Relaxed structures from a DFT study of cyclo[CH(SiI2)CHCHCHCH] adsorbed on Si/Ti-terminated Ti5Si3(0001)

They can include metastable forms and reference structures, such as a clean host or a free molecule. Learned potentials proposed many of the starting structures, and made any amorphous part.

A slab (C5H5I2Si37Ti54, net moment 1.2 μB), relaxed in rev-vdW-DF2 with the first 48 atoms held:
103
Lattice="12.894 0 0 -6.447 11.1665 0 0 0 27.5" pbc="T T F"
Si 6.447 0.807 6
Si 2.525 1.458 6
Si 10.369 1.458 6
Ti 0 1.858 6
Ti 4.838 2.793 6
Ti 8.056 2.793 6
Si 0 4.529 6
Si 3.922 5.18 6
Si 8.972 5.18 6
Ti 6.447 5.58 6
Ti -1.609 6.515 6
Ti 1.609 6.515 6
Si 6.447 8.251 6
Si -2.525 8.902 6
Si 2.525 8.902 6
Ti 0 9.303 6
Ti -4.838 10.237 6
Ti 4.838 10.237 6
Ti 4.298 0 7.276
Ti 8.596 0 7.276
Ti -2.149 3.722 7.276
Ti 2.149 3.722 7.276
Ti -4.298 7.444 7.276
Ti 4.298 7.444 7.276
Ti 1.609 0.929 8.552
Ti 11.285 0.929 8.552
Ti 6.447 1.864 8.552
Si 3.922 2.264 8.552
Si 8.972 2.264 8.552
Si 0 2.915 8.552
Ti 4.838 4.651 8.552
Ti 8.056 4.651 8.552
Ti 0 5.586 8.552
Si -2.525 5.987 8.552
Si 2.525 5.987 8.552
Si 6.447 6.637 8.552
Ti -1.609 8.373 8.552
Ti 1.609 8.373 8.552
Ti 6.447 9.308 8.552
Si -3.922 9.709 8.552
Si 3.922 9.709 8.552
Si 0 10.36 8.552
Ti 4.298 0 9.829
Ti 8.596 0 9.829
Ti -2.149 3.722 9.829
Ti 2.149 3.722 9.829
Ti -4.298 7.444 9.829
Ti 4.298 7.444 9.829
Ti 1.576 6.535 11.027
Ti -4.869 10.255 11.011
Si 6.439 0.777 11.09
Si 2.542 1.467 11.064
Si 10.322 1.485 11.103
Ti -0.014 1.812 11.058
Ti 4.856 2.819 11.095
Ti 8.015 2.817 11.082
Si -0.003 4.49 11.12
Si 3.869 5.211 11.132
Si 8.994 5.201 11.09
Ti 6.434 5.552 11.095
Ti -1.584 6.53 11.075
Si 6.447 8.232 11.064
Si 2.556 8.924 11.12
Ti -0.001 9.273 11.075
Ti 4.871 10.273 11.058
Si -2.572 8.929 11.208
Ti 8.552 0 12.544
Ti 4.298 0.058 12.527
Ti 2.151 3.66 12.52
Ti -2.172 3.761 12.544
Ti 8.547 7.415 12.527
Ti 4.352 7.474 12.52
Ti 1.561 0.938 13.417
Ti 6.415 9.346 13.417
Ti 11.244 0.953 13.475
Ti 6.433 1.862 13.475
Ti 4.845 4.647 13.48
Ti 8.051 4.665 13.475
Ti 0.01 5.558 13.54
Si 2.556 5.969 13.498
Ti 1.638 8.379 13.541
Si -3.985 9.744 13.488
Si -0.024 2.873 13.631
Si 3.947 9.751 13.631
Si 3.945 2.286 13.736
Si 8.93 2.289 13.67
Si -2.506 6.064 13.651
Si 6.44 6.607 13.736
Si -0.058 10.305 13.65
Ti -1.833 8.504 14.391
Si 0.196 7.331 15.335
H -4.563 8.518 16.046
H -3.209 10.86 16.046
C -3.493 8.633 16.199
C -2.775 9.876 16.199
C -2.596 7.591 16.444
C -1.424 9.619 16.444
I 0.205 4.983 16.475
I 2.232 8.498 16.476
H -2.834 6.539 16.579
C -1.261 8.172 16.628
H -0.633 10.351 16.58
H -0.637 7.811 17.455

A slab (C5H5I2Si37Ti54, net moment 0.6 μB), relaxed in rev-vdW-DF2 with the first 48 atoms held:
103
Lattice="12.894 0 0 -6.447 11.1665 0 0 0 27.5" pbc="T T F"
Si 6.447 0.807 6
Si 2.525 1.458 6
Si 10.369 1.458 6
Ti 0 1.858 6
Ti 4.838 2.793 6
Ti 8.056 2.793 6
Si 0 4.529 6
Si 3.922 5.18 6
Si 8.972 5.18 6
Ti 6.447 5.58 6
Ti -1.609 6.515 6
Ti 1.609 6.515 6
Si 6.447 8.251 6
Si -2.525 8.902 6
Si 2.525 8.902 6
Ti 0 9.303 6
Ti -4.838 10.237 6
Ti 4.838 10.237 6
Ti 4.298 0 7.276
Ti 8.596 0 7.276
Ti -2.149 3.722 7.276
Ti 2.149 3.722 7.276
Ti -4.298 7.444 7.276
Ti 4.298 7.444 7.276
Ti 1.609 0.929 8.552
Ti 11.285 0.929 8.552
Ti 6.447 1.864 8.552
Si 3.922 2.264 8.552
Si 8.972 2.264 8.552
Si 0 2.915 8.552
Ti 4.838 4.651 8.552
Ti 8.056 4.651 8.552
Ti 0 5.586 8.552
Si -2.525 5.987 8.552
Si 2.525 5.987 8.552
Si 6.447 6.637 8.552
Ti -1.609 8.373 8.552
Ti 1.609 8.373 8.552
Ti 6.447 9.308 8.552
Si -3.922 9.709 8.552
Si 3.922 9.709 8.552
Si 0 10.36 8.552
Ti 4.298 0 9.829
Ti 8.596 0 9.829
Ti -2.149 3.722 9.829
Ti 2.149 3.722 9.829
Ti -4.298 7.444 9.829
Ti 4.298 7.444 9.829
Ti -1.568 6.538 11.034
Ti 1.567 6.538 11.033
Si 6.447 0.778 11.087
Si 2.57 1.451 11.127
Si 10.323 1.452 11.127
Ti 0 1.75 11.057
Ti 4.877 2.828 11.08
Ti 8.017 2.828 11.079
Si 3.881 5.228 11.123
Si 9.011 5.227 11.122
Ti 6.447 5.58 11.058
Si 6.447 8.243 11.069
Si -2.548 8.92 11.107
Si 2.547 8.919 11.108
Ti -0.001 9.275 11.084
Ti -4.85 10.247 11.072
Ti 4.849 10.246 11.072
Si 0 4.481 11.164
Ti 2.238 3.659 12.488
Ti 10.656 3.66 12.488
Ti 4.342 7.512 12.53
Ti 8.552 7.511 12.531
Ti -2.121 11.165 12.55
Ti 2.122 11.164 12.55
Si 0 2.957 13.341
Ti 4.925 4.633 13.431
Ti 7.967 4.631 13.43
Si -2.63 5.924 13.415
Si 2.63 5.924 13.414
Ti 6.447 9.414 13.424
Ti 6.448 1.785 13.496
Ti -1.614 8.291 13.504
Ti 1.614 8.291 13.506
Ti 11.216 0.97 13.65
Ti 1.679 0.971 13.65
Si 4.011 2.287 13.688
Si 8.885 2.286 13.687
Ti 0.001 5.667 13.694
Si 6.447 6.642 13.696
Si -3.921 9.741 13.682
Si 3.921 9.741 13.684
Si 0 10.258 13.692
C -0.719 6.854 15.497
C 0.721 6.854 15.495
Si 0 2.844 15.6
H -1.31 7.779 15.68
H 1.313 7.779 15.678
C -1.149 5.514 15.8
C 1.15 5.514 15.801
H -2.188 5.253 15.994
H 2.189 5.251 15.995
C 0 4.693 16.332
I 1.985 1.484 16.573
I 10.909 1.485 16.572
H 0 4.53 17.438

A slab (C5H5I2Si37Ti54, net moment 2.5 μB), relaxed in rev-vdW-DF2 with the first 48 atoms held:
103
Lattice="12.894 0 0 -6.447 11.1665 0 0 0 27.5" pbc="T T F"
Si 6.447 0.807 6
Si 2.525 1.458 6
Si 10.369 1.458 6
Ti 0 1.858 6
Ti 4.838 2.793 6
Ti 8.056 2.793 6
Si 0 4.529 6
Si 3.922 5.18 6
Si 8.972 5.18 6
Ti 6.447 5.58 6
Ti -1.609 6.515 6
Ti 1.609 6.515 6
Si 6.447 8.251 6
Si -2.525 8.902 6
Si 2.525 8.902 6
Ti 0 9.303 6
Ti -4.838 10.237 6
Ti 4.838 10.237 6
Ti 4.298 0 7.276
Ti 8.596 0 7.276
Ti -2.149 3.722 7.276
Ti 2.149 3.722 7.276
Ti -4.298 7.444 7.276
Ti 4.298 7.444 7.276
Ti 1.609 0.929 8.552
Ti 11.285 0.929 8.552
Ti 6.447 1.864 8.552
Si 3.922 2.264 8.552
Si 8.972 2.264 8.552
Si 0 2.915 8.552
Ti 4.838 4.651 8.552
Ti 8.056 4.651 8.552
Ti 0 5.586 8.552
Si -2.525 5.987 8.552
Si 2.525 5.987 8.552
Si 6.447 6.637 8.552
Ti -1.609 8.373 8.552
Ti 1.609 8.373 8.552
Ti 6.447 9.308 8.552
Si -3.922 9.709 8.552
Si 3.922 9.709 8.552
Si 0 10.36 8.552
Ti 4.298 0 9.829
Ti 8.596 0 9.829
Ti -2.149 3.722 9.829
Ti 2.149 3.722 9.829
Ti -4.298 7.444 9.829
Ti 4.298 7.444 9.829
Ti 8.011 2.818 11.023
Ti -4.867 10.254 11.026
Si 6.448 0.783 11.064
Ti -0.006 1.831 11.073
Ti 4.873 2.819 11.052
Si 0.001 4.491 11.105
Si 3.891 5.198 11.084
Si 8.991 5.191 11.06
Ti 6.442 5.54 11.05
Ti -1.587 6.534 11.095
Ti 1.578 6.535 11.086
Si 6.446 8.219 11.145
Si -2.573 8.929 11.124
Si 2.557 8.921 11.103
Ti -0.006 9.271 11.097
Ti 4.858 10.256 11.067
Si 2.553 1.475 11.152
Si 10.329 1.481 11.168
Ti 4.354 0.019 12.518
Ti 2.156 3.746 12.538
Ti -2.158 3.771 12.527
Ti 4.284 7.432 12.535
Ti 8.604 7.386 12.519
Ti 2.104 11.147 12.531
Ti 6.431 1.859 13.44
Ti 8.04 4.66 13.424
Si 8.907 2.297 13.53
Ti 4.814 4.665 13.462
Ti -0.004 5.594 13.471
Ti -1.611 8.372 13.481
Ti 1.614 8.382 13.478
Si -3.907 9.697 13.512
Ti 1.628 0.926 13.631
Si 3.963 2.299 13.622
Si -0.001 2.916 13.634
Si 6.437 6.586 13.624
Ti 6.461 9.287 13.617
Si 3.936 9.725 13.626
Ti 11.23 0.981 13.662
Si -2.493 6.011 13.736
Si 2.487 6.012 13.703
Si -0.005 10.315 13.738
Si -6.412 11.146 15.513
H 9.768 0.672 15.727
H 10.02 3.34 15.887
C 10.611 1.232 16.142
C 10.675 2.599 16.341
I 2.419 0.884 16.388
I 6.737 8.652 16.423
C 11.703 0.609 16.945
C -1.168 2.901 17.273
H 5.005 10.868 17.509
H -0.889 3.903 17.595
C -0.59 1.729 17.679
H 0.233 1.626 18.381

A slab (C5H5I2Si37Ti54, net moment 1.9 μB), relaxed in rev-vdW-DF2 with the first 48 atoms held:
103
Lattice="12.894 0 0 -6.447 11.1665 0 0 0 27.5" pbc="T T F"
Si 6.447 0.807 6
Si 2.525 1.458 6
Si 10.369 1.458 6
Ti 0 1.858 6
Ti 4.838 2.793 6
Ti 8.056 2.793 6
Si 0 4.529 6
Si 3.922 5.18 6
Si 8.972 5.18 6
Ti 6.447 5.58 6
Ti -1.609 6.515 6
Ti 1.609 6.515 6
Si 6.447 8.251 6
Si -2.525 8.902 6
Si 2.525 8.902 6
Ti 0 9.303 6
Ti -4.838 10.237 6
Ti 4.838 10.237 6
Ti 4.298 0 7.276
Ti 8.596 0 7.276
Ti -2.149 3.722 7.276
Ti 2.149 3.722 7.276
Ti -4.298 7.444 7.276
Ti 4.298 7.444 7.276
Ti 1.609 0.929 8.552
Ti 11.285 0.929 8.552
Ti 6.447 1.864 8.552
Si 3.922 2.264 8.552
Si 8.972 2.264 8.552
Si 0 2.915 8.552
Ti 4.838 4.651 8.552
Ti 8.056 4.651 8.552
Ti 0 5.586 8.552
Si -2.525 5.987 8.552
Si 2.525 5.987 8.552
Si 6.447 6.637 8.552
Ti -1.609 8.373 8.552
Ti 1.609 8.373 8.552
Ti 6.447 9.308 8.552
Si -3.922 9.709 8.552
Si 3.922 9.709 8.552
Si 0 10.36 8.552
Ti 4.298 0 9.829
Ti 8.596 0 9.829
Ti -2.149 3.722 9.829
Ti 2.149 3.722 9.829
Ti -4.298 7.444 9.829
Ti 4.298 7.444 9.829
Ti -1.584 6.532 11.047
Ti 1.58 6.532 11.046
Ti -0.002 9.272 11.046
Si 6.447 0.763 11.111
Si 2.548 1.47 11.074
Si 10.345 1.471 11.079
Ti 0 1.818 11.064
Ti 4.864 2.809 11.092
Ti 8.03 2.808 11.087
Si 0.001 4.495 11.144
Si 3.879 5.205 11.12
Si 9.01 5.201 11.111
Ti 6.446 5.549 11.092
Si 6.448 8.225 11.074
Si -2.558 8.921 11.104
Si 2.554 8.918 11.144
Ti -4.87 10.256 11.065
Ti 4.873 10.257 11.064
Ti 4.277 0.022 12.531
Ti 8.62 0.018 12.534
Ti 2.155 3.68 12.531
Ti 10.741 3.693 12.534
Ti 4.337 7.46 12.531
Ti 8.567 7.451 12.531
Ti 1.625 0.936 13.458
Ti 11.263 0.941 13.462
Ti 6.449 1.866 13.471
Ti 8.055 4.648 13.471
Ti 4.838 4.651 13.482
Ti -1.614 8.376 13.494
Ti 6.449 9.291 13.458
Si 0 2.856 13.647
Ti 0.008 5.559 13.618
Si -2.523 5.991 13.585
Si 2.531 5.983 13.565
Ti 1.636 8.379 13.618
Si -3.961 9.731 13.642
Si 3.973 9.738 13.647
Si -0.003 10.356 13.585
Si 3.962 2.284 13.715
Si 8.937 2.284 13.708
Si 6.45 6.593 13.716
Si -0.144 7.528 15.398
H -2.392 8.835 15.402
C -1.69 8.422 16.2
I 0.018 5.157 16.478
I 1.991 8.567 16.479
H -2.96 6.602 16.743
H -0.743 10.428 16.752
C -2.491 7.521 17.086
C -1.308 9.562 17.092
C -2.523 8.058 18.332
C -1.792 9.318 18.335
H -3.02 7.625 19.198
H -1.666 9.962 19.204
